Relaxed crystal structures

Ba5Co5O14 (C2), relaxed in r2SCAN+U:
{"group": "C2", "cell": {"a": 9.828, "b": 5.663, "c": 11.868, "beta": 90.02}, "sites": [["Ba", "2a", 0, 0, 0], ["Ba", "4c", 0.1661, 0.4843, 0.7713], ["Ba", "4c", 0.1678, 0.4814, 0.4195], ["Co", "2b", 0, 0.9813, 0.5], ["Co", "4c", 0.0025, 0.9827, 0.2916], ["Co", "4c", 0.1672, 0.4838, 0.1388], ["O", "4c", 0.0712, 0.2004, 0.6009], ["O", "4c", 0.0707, 0.763, 0.6019], ["O", "4c", 0.0798, 0.2315, 0.1981], ["O", "4c", 0.08, 0.7446, 0.191], ["O", "4c", 0.1485, 0.981, 0.3967], ["O", "4c", 0.1643, 0.9862, 0.8011], ["O", "4c", 0.168, 0.4636, 0.9928]]}

Co2Te3O8 (C2/c), relaxed in r2SCAN+U:
{"group": "C2/c", "cell": {"a": 12.778, "b": 5.213, "c": 11.626, "beta": 98.92}, "sites": [["Co", "8f", 0.2288, 0.2006, 0.3514], ["Te", "4e", 0, 0.8488, 0.25], ["Te", "8f", 0.1359, 0.1945, 0.0552], ["O", "8f", 0.0793, 0.0737, 0.3559], ["O", "8f", 0.1138, 0.1198, 0.6393], ["O", "8f", 0.1976, 0.3694, 0.1909], ["O", "8f", 0.239, 0.4898, 0.9713]]}

MgAl2O4 (Fd-3m), relaxed in r2SCAN+U:
{"group": "Fd-3m", "origin": 2, "cell": {"a": 8.085}, "sites": [["Mg", "8a", 0.125, 0.125, 0.125], ["Al", "16d", 0.5, 0.5, 0.5], ["O", "32e", 0.2636, 0.2636, 0.2636]]}

CsCoO2 (Cmce), relaxed in r2SCAN+U:
{"group": "Cmce", "cell": {"a": 6.128, "b": 12.189, "c": 8.286}, "sites": [["Cs", "8f", 0, 0.1635, 0.073], ["Co", "8f", 0, 0.0485, 0.6481], ["O", "8e", 0.25, 0.4156, 0.25], ["O", "8f", 0, 0.099, 0.4306]]}

Na3CoO3 (P-1), relaxed in r2SCAN+U:
{"group": "P-1", "cell": {"a": 5.69, "b": 5.878, "c": 6.325, "alpha": 64.38, "beta": 89.37, "gamma": 85.55}, "sites": [["Na", "2i", 0.0632, 0.245, 0.2561], ["Na", "2i", 0.357, 0.7293, 0.0201], ["Na", "2i", 0.4385, 0.7315, 0.5549], ["Co", "2i", 0.1404, 0.3086, 0.6905], ["O", "2i", 0.1945, 0.5758, 0.374], ["O", "2i", 0.2421, 0.0292, 0.6554], ["O", "2i", 0.2534, 0.4069, 0.8999]]}

Sr3Co2O6 (C2/c), relaxed in r2SCAN+U:
{"group": "C2/c", "cell": {"a": 9.001, "b": 9.531, "c": 6.512, "beta": 95.2}, "sites": [["Sr", "4e", 0, 0.1171, 0.25], ["Sr", "8f", 0.1872, 0.4331, 0.3802], ["Co", "4c", 0.25, 0.25, 0], ["Co", "4e", 0, 0.7448, 0.25], ["O", "8f", 0.0609, 0.3431, 0.0254], ["O", "8f", 0.1255, 0.0937, 0.9061], ["O", "8f", 0.2225, 0.3124, 0.7173]]}

Na4CoO3 (Cc), relaxed in r2SCAN+U:
{"group": "Cc", "cell": {"a": 10.946, "b": 5.721, "c": 8.092, "beta": 113.69}, "sites": [["Na", "4a", 0, 0.1555, 0], ["Na", "4a", 0.0966, 0.3417, 0.6856], ["Na", "4a", 0.1968, 0.2122, 0.4044], ["Na", "4a", 0.2729, 0.3355, 0.0889], ["Co", "4a", 0.3693, 0.1459, 0.8056], ["O", "4a", 0.0333, 0.4917, 0.395], ["O", "4a", 0.2014, 0.0051, 0.6629], ["O", "4a", 0.3193, 0.4488, 0.8476]]}
